Computed properties of Sr2GeN2F2 (P-3m1)

This crystal was modelled from Sr2CN2F2 (P-3m1; itself a constructed crystal) by replacing C by Ge.

Method
r2SCAN: meta-GGA DFT (our DFT code), gave the structure
HSE06: hybrid DFT (VASP), at the r2SCAN geometry
PBEsol: plane-wave DFT (our DFT code), relaxed for itself

Computing times, on virtual CPUs of a shared AMD EPYC server
Method | k-points | One run
r2SCAN (our DFT code) | 7×7×3 | 18 s on 1 CPU
PBEsol (our DFT code) | 7×7×3 | 15 s on 1 CPU
r2SCAN+D3(BJ) (our DFT code) | 7×7×3 | 8.3 s on 1 CPU
TASK (VASP) | 7×7×3 | not given
HSE06 (VASP) | 4×4×2 | not given
DD-r2SCANH (our DFT code) | 4×4×2 | 38 s on 1 CPU
HSE06+BSE (VASP) | 10×10×4 | not given
One run is the wall time to compute the 7-atom cell from scratch, at fixed geometry with those k-points, plus any analysis of its bands, orbitals and charges, which differs between methods. One run of DD-r2SCANH (our DFT code) leaves out the run for its permittivity. The time of a method with +BSE in its name includes its semilocal bands and screening, but not the run whose gap it borrows.

Properties
Property | r2SCAN | HSE06 | PBEsol
Band gap (eV) | 2.20 | 2.94 | 1.79
Formation energy (eV/atom) | −1.957 | n/a | −1.794
Volume per atom (Å³) | 18.75 | n/a | 18.36
Mean static permittivity | 6.9 | n/a | 7.6
Bulk modulus (GPa) | n/a | n/a | 62
Harmonic-mean electron mass (m_e) | 0.675 | n/a | 0.626

In r2SCAN the gap is direct; the valence edge is mainly N p. TASK in the program VASP disagrees on the harmonic-mean electron mass, giving 1.149 m_e. The hybrid DD-r2SCANH in our DFT code disagrees on the band gap, giving 4.37 eV. TASK in the program GPAW has no result, as it didn't converge within the allowed steps. Excitons were added by the Bethe-Salpeter equation (HSE06+BSE, in VASP), on r2SCAN bands moved rigidly to the gap of HSE06. In tests, such excitons' binding energies lay 10 to 90% above those of published calculations. The ions are held still. In a polar crystal their screening weakens the real binding, at times severalfold if it is well under 1 eV. In HSE06+BSE, the lowest direct exciton's binding energy is 1.47 eV. The binding energy counts from the smallest direct gap, and that exciton is dark or weak.

Stability
At 0 K, r2SCAN finds no imaginary vibration at the zone centre.

Structure
The crystal is trigonal (P-3m1). Its primitive cell in JSON:
{"lattice_angstrom": [[3.4974, 2.0192, 0.0], [-3.4974, 2.0192, 0.0], [0.0, 0.0, 9.2931]], "species": ["Ge", "N", "N", "F", "F", "Sr", "Sr"], "fractional": [[0.0, 0.0, 0.0], [0.0, 0.0, 0.1811], [0.0, 0.0, 0.8189], [0.3333, 0.6667, 0.587], [0.6667, 0.3333, 0.413], [0.3333, 0.6667, 0.3167], [0.6667, 0.3333, 0.6833]]}